Relaxed structures: Fm-3m TiN(100) on C2/c BiO2(11-1)

10 cells of TiN(100) on 2 of BiO2(11-1), with [01-3] along [1-10]; the film is strained by +1.9% and −2.2% in the plane and +0.2% along its normal. The learned potential PET-MAD placed the film on the substrate, for up to three pairs of terminations. DFT then relaxed up to 6 Å on each side of the interface, with the rest of the substrate held and the rest of the film rigid, and the same atoms of each slab alone.

The interface (40 Bi, 60 N, 80 O and 60 Ti atoms), relaxed in r2SCAN+rVV10:
240
Lattice="6.6965 0 0 0.5475 13.3417 0 0 0 46.08" pbc="T T F"
O 3.958 3.484 6.951
O 0.883 10.155 6.951
Bi 6.08 3.845 7.138
Bi 3.005 10.516 7.138
O 6.036 5.941 7.348
O 2.962 12.612 7.348
O 1.191 3.727 8.704
O 4.813 10.397 8.704
O 3.41 5.747 8.808
O 7.032 12.418 8.808
Bi 3.251 3.611 8.87
Bi 6.873 10.282 8.87
Bi 1.599 0.109 9.021
Bi 5.221 6.78 9.021
O 5.392 3.583 9.13
O 2.317 10.254 9.13
O 3.152 1.493 9.225
O 6.774 8.164 9.225
O 0.214 1.305 9.986
O 3.836 7.976 9.986
Bi 0.166 3.35 10.74
O 5.926 5.838 10.689
Bi 3.788 10.021 10.74
O 2.852 12.509 10.689
Bi 5.12 0.085 10.816
Bi 2.046 6.756 10.816
O 2.899 4.09 10.925
O 6.521 10.761 10.925
O 5.043 2.141 11.54
O 1.968 8.812 11.54
O 1.921 1.859 12.317
O 5.543 8.529 12.317
O 3.353 6.521 12.574
O 6.975 13.192 12.574
Bi 3.62 3.129 12.688
Bi 5.431 6.465 12.688
Bi 0.545 9.8 12.688
Bi 2.356 13.135 12.688
O 0.812 6.409 12.803
O 4.434 13.079 12.803
O 5.322 4.383 13.045
O 2.248 11.054 13.045
O 2.2 4.149 13.819
O 5.822 10.82 13.819
O 4.249 2.13 14.442
O 1.175 8.8 14.442
Bi 2.146 6.215 14.52
Bi 5.768 12.886 14.52
Bi 0.39 2.961 14.625
Bi 4.012 9.632 14.625
O 1.361 0.376 14.703
O 4.983 7.047 14.703
O 0.335 5.027 15.326
O 3.957 11.698 15.326
O 3.91 4.793 16.099
O 0.835 11.464 16.099
O 1.724 2.768 16.342
O 5.346 9.439 16.342
Bi 3.801 2.712 16.456
Bi 5.612 6.047 16.456
Bi 0.727 9.383 16.456
Bi 2.537 12.718 16.456
O 5.878 2.655 16.571
O 2.804 9.326 16.571
O 3.692 0.63 16.813
O 0.618 7.301 16.813
O 0.571 0.396 17.587
O 4.192 7.067 17.587
O 6.242 5.047 18.21
O 3.167 11.718 18.21
Bi 0.516 2.462 18.288
Bi 4.138 9.133 18.288
Bi 2.382 5.879 18.393
Bi 6.004 12.55 18.393
O 3.353 3.294 18.471
O 6.975 9.965 18.471
O 5.402 1.274 19.094
O 2.327 7.945 19.094
O 2.28 1.04 19.867
O 5.902 7.711 19.867
O 3.716 5.686 20.11
O 0.641 12.357 20.11
Bi 5.782 5.622 20.18
Bi 0.931 8.969 20.226
Bi 2.685 12.287 20.192
Bi 3.992 2.303 20.259
O 1.13 5.601 20.323
O 4.75 12.206 20.448
O 5.686 3.567 20.571
O 2.631 10.213 20.555
O 2.426 3.34 21.165
O 6.245 9.949 21.445
O 1.673 7.981 21.939
O 4.78 1.367 21.995
Bi 0.725 1.987 21.957
Bi 4.494 8.647 21.955
Bi 2.482 5.274 22.116
O 5.38 6.377 22.143
Bi 6.013 12.063 22.192
O 2.173 12.741 22.199
O 0.562 4.122 23.012
O 4.256 10.592 23.268
O 4.078 4.11 23.448
O 2.289 1.794 23.495
O 5.925 8.417 23.836
Bi 5.69 5.461 23.991
O 3.479 7.963 23.971
Bi 1.364 8.329 23.986
O 6.609 1.693 24.072
Bi 4.411 1.889 24.12
Bi 2.893 12.166 24.056
O 4.845 13.003 24.066
O 1.483 10.303 24.323
O 1.166 6.396 24.432
Bi 1.303 3.045 24.917
Bi 4.556 9.213 25.203
O 6.047 3.238 26.406
O 5.04 7.304 26.412
O 2.292 8.549 26.412
O 2.11 1.556 26.477
Ti 6.098 3.142 28.092
Ti 4.972 7.145 28.113
Ti 2.3 8.468 28.098
Ti 2.064 1.748 28.167
N 6.69 1.104 28.523
N 4.089 2.46 28.526
N 1.48 3.807 28.484
N 5.534 5.145 28.529
N 2.903 6.444 28.507
N 6.993 7.802 28.528
N 4.374 9.149 28.521
N 1.741 10.483 28.537
N 5.812 11.797 28.507
Ti 4.683 0.466 28.635
Ti 3.502 4.46 28.623
Ti 0.876 5.803 28.615
Ti 6.415 9.801 28.649
Ti 1.149 12.468 28.644
N 3.187 13.097 28.556
Ti 3.77 11.125 28.656
N 4.678 0.46 30.609
Ti 6.722 1.183 30.636
N 2.053 1.8 30.619
Ti 4.11 2.47 30.633
N 6.12 3.14 30.623
Ti 1.429 3.733 30.614
N 3.49 4.47 30.59
Ti 5.538 5.132 30.615
N 0.889 5.785 30.587
Ti 2.943 6.522 30.617
N 4.956 7.119 30.621
Ti 6.976 7.789 30.636
N 2.326 8.455 30.629
Ti 4.347 9.069 30.636
N 6.396 9.796 30.615
N 3.776 11.129 30.614
N 1.152 12.466 30.607
Ti 1.758 10.406 30.658
Ti 5.816 11.802 30.658
Ti 3.166 13.185 30.659
Ti 4.675 0.473 32.702
Ti 3.505 4.46 32.69
Ti 0.874 5.796 32.688
Ti 6.402 9.785 32.702
Ti 3.771 11.123 32.713
Ti 1.155 12.474 32.712
N 6.716 1.135 32.761
Ti 2.043 1.799 32.756
N 4.088 2.466 32.763
Ti 6.134 3.127 32.76
N 1.464 3.794 32.752
N 5.538 5.129 32.758
N 2.915 6.463 32.754
Ti 4.941 7.131 32.76
N 6.987 7.791 32.765
Ti 2.335 8.457 32.761
N 4.36 9.122 32.762
N 1.739 10.46 32.771
N 5.811 11.799 32.77
N 3.188 13.139 32.771
N 4.678 0.458 34.847
N 2.054 1.792 34.847
N 6.127 3.127 34.847
N 3.503 4.461 34.847
N 0.879 5.795 34.847
N 4.952 7.129 34.847
N 2.328 8.463 34.847
N 6.401 9.797 34.847
N 3.777 11.132 34.847
N 1.153 12.466 34.847
Ti 6.712 1.127 34.877
Ti 4.088 2.461 34.877
Ti 1.464 3.795 34.877
Ti 5.537 5.129 34.877
Ti 2.913 6.463 34.877
Ti 6.986 7.798 34.877
Ti 4.362 9.132 34.877
Ti 1.738 10.466 34.877
Ti 5.811 11.8 34.877
Ti 3.187 13.134 34.877
Ti 4.677 0.458 36.958
N 6.715 1.125 36.978
Ti 2.053 1.792 36.958
N 4.091 2.459 36.978
Ti 6.125 3.127 36.958
N 1.467 3.793 36.978
Ti 3.502 4.461 36.958
N 5.54 5.127 36.978
Ti 0.878 5.795 36.958
N 2.916 6.462 36.978
Ti 4.95 7.129 36.958
N 6.988 7.796 36.978
Ti 2.327 8.463 36.958
N 4.364 9.13 36.978
Ti 6.399 9.797 36.958
N 1.741 10.464 36.978
Ti 3.775 11.132 36.958
N 5.813 11.798 36.978
Ti 1.151 12.466 36.958
N 3.19 13.132 36.978
Ti 6.714 1.125 38.96
Ti 4.09 2.459 38.96
Ti 1.467 3.793 38.96
Ti 5.539 5.128 38.96
Ti 2.915 6.462 38.96
Ti 6.988 7.796 38.96
Ti 4.364 9.13 38.96
Ti 1.74 10.464 38.96
Ti 5.813 11.799 38.96
Ti 3.189 13.133 38.96
N 4.679 0.46 39.143
N 2.055 1.794 39.143
N 6.128 3.128 39.143
N 3.504 4.462 39.143
N 0.88 5.796 39.143
N 4.952 7.131 39.143
N 2.329 8.465 39.143
N 6.401 9.799 39.143
N 3.778 11.133 39.143
N 1.154 12.467 39.143

The strained slab of Fm-3m TiN(100) alone (60 N and 60 Ti atoms), relaxed in r2SCAN+rVV10:
120
Lattice="6.6965 0 0 0.5475 13.3417 0 0 0 24" pbc="T T F"
N 6.618 1.135 6.672
N 3.994 2.469 6.672
N 1.371 3.803 6.672
N 5.443 5.137 6.672
N 2.819 6.471 6.672
N 6.892 7.806 6.672
N 4.268 9.14 6.672
N 1.644 10.474 6.672
N 5.717 11.808 6.672
N 3.093 13.142 6.672
Ti 4.582 0.468 6.848
Ti 1.958 1.802 6.848
Ti 6.031 3.136 6.848
Ti 3.407 4.47 6.848
Ti 0.783 5.804 6.848
Ti 4.855 7.138 6.848
Ti 2.232 8.473 6.848
Ti 6.304 9.807 6.848
Ti 3.681 11.141 6.848
Ti 1.057 12.475 6.848
N 4.582 0.468 8.82
N 1.958 1.802 8.82
N 6.031 3.136 8.82
N 3.407 4.47 8.82
N 0.783 5.804 8.82
N 4.856 7.139 8.82
N 2.232 8.473 8.82
N 6.305 9.807 8.82
N 3.681 11.141 8.82
N 1.057 12.475 8.82
Ti 6.618 1.135 8.859
Ti 3.995 2.469 8.859
Ti 1.371 3.803 8.859
Ti 5.443 5.138 8.859
Ti 2.82 6.472 8.859
Ti 6.892 7.806 8.859
Ti 4.268 9.14 8.859
Ti 1.645 10.474 8.859
Ti 5.717 11.808 8.859
Ti 3.093 13.142 8.859
Ti 4.583 0.468 10.91
Ti 1.958 1.802 10.91
Ti 6.031 3.136 10.91
Ti 3.407 4.47 10.91
Ti 0.783 5.804 10.91
Ti 4.856 7.139 10.91
Ti 2.233 8.473 10.91
Ti 6.305 9.807 10.91
Ti 3.681 11.141 10.91
Ti 1.058 12.475 10.91
N 6.619 1.135 10.972
N 3.994 2.469 10.972
N 1.371 3.803 10.972
N 5.444 5.137 10.972
N 2.82 6.471 10.972
N 6.893 7.806 10.972
N 4.269 9.14 10.972
N 1.644 10.474 10.972
N 5.717 11.808 10.972
N 3.094 13.142 10.972
N 4.584 0.467 13.045
N 1.96 1.802 13.045
N 6.033 3.136 13.045
N 3.409 4.47 13.045
N 0.785 5.804 13.045
N 4.857 7.138 13.045
N 2.234 8.472 13.045
N 6.306 9.807 13.045
N 3.682 11.141 13.045
N 1.059 12.475 13.045
Ti 6.618 1.136 13.074
Ti 3.994 2.47 13.074
Ti 1.37 3.804 13.074
Ti 5.443 5.138 13.074
Ti 2.819 6.472 13.074
Ti 6.891 7.807 13.074
Ti 4.268 9.141 13.074
Ti 1.644 10.475 13.074
Ti 5.716 11.809 13.074
Ti 3.093 13.143 13.074
Ti 4.582 0.467 15.155
N 6.62 1.134 15.175
Ti 1.959 1.802 15.155
N 3.997 2.468 15.175
Ti 6.031 3.136 15.155
N 1.373 3.802 15.175
Ti 3.407 4.47 15.155
N 5.445 5.136 15.175
Ti 0.783 5.804 15.155
N 2.822 6.471 15.175
Ti 4.856 7.138 15.155
N 6.894 7.805 15.175
Ti 2.232 8.472 15.155
N 4.27 9.139 15.175
Ti 6.305 9.807 15.155
N 1.647 10.473 15.175
Ti 3.681 11.141 15.155
N 5.719 11.807 15.175
Ti 1.057 12.475 15.155
N 3.095 13.141 15.175
Ti 6.62 1.134 17.158
Ti 3.996 2.468 17.158
Ti 1.372 3.803 17.158
Ti 5.445 5.137 17.158
Ti 2.821 6.471 17.158
Ti 6.894 7.805 17.158
Ti 4.27 9.139 17.158
Ti 1.646 10.473 17.158
Ti 5.719 11.808 17.158
Ti 3.095 13.142 17.158
N 4.585 0.469 17.341
N 1.961 1.803 17.341
N 6.033 3.137 17.341
N 3.41 4.471 17.341
N 0.786 5.806 17.341
N 4.858 7.14 17.341
N 2.235 8.474 17.341
N 6.307 9.808 17.341
N 3.683 11.142 17.341
N 1.06 12.476 17.341
